Relaxed crystal structures

SrAuBi (P63/mmc), relaxed in r2SCAN:
{"group": "P6_3/mmc", "cell": {"a": 4.851, "c": 8.838}, "sites": [["Sr", "2a", 0, 0, 0], ["Au", "2c", "1/3", "2/3", 0.25], ["Bi", "2d", "1/3", "2/3", 0.75]]}

Sr3AgAu2Sb3 (P63/mmc), relaxed in r2SCAN:
{"group": "P6_3/mmc", "cell": {"a": 4.737, "c": 26.279}, "sites": [["Sr", "2a", 0, 0, 0], ["Sr", "4e", 0, 0, 0.1664], ["Ag", "2c", "1/3", "2/3", 0.25], ["Sb", "2d", "1/3", "2/3", 0.75], ["Au", "4f", "1/3", "2/3", 0.5828], ["Sb", "4f", "1/3", "2/3", 0.0837]]}

Sr3Ag2AuBi3 (P63/mmc), relaxed in r2SCAN:
{"group": "P6_3/mmc", "cell": {"a": 4.881, "c": 26.308}, "sites": [["Sr", "2a", 0, 0, 0], ["Sr", "4e", 0, 0, 0.1669], ["Au", "2c", "1/3", "2/3", 0.25], ["Bi", "2d", "1/3", "2/3", 0.75], ["Ag", "4f", "1/3", "2/3", 0.5844], ["Bi", "4f", "1/3", "2/3", 0.0827]]}
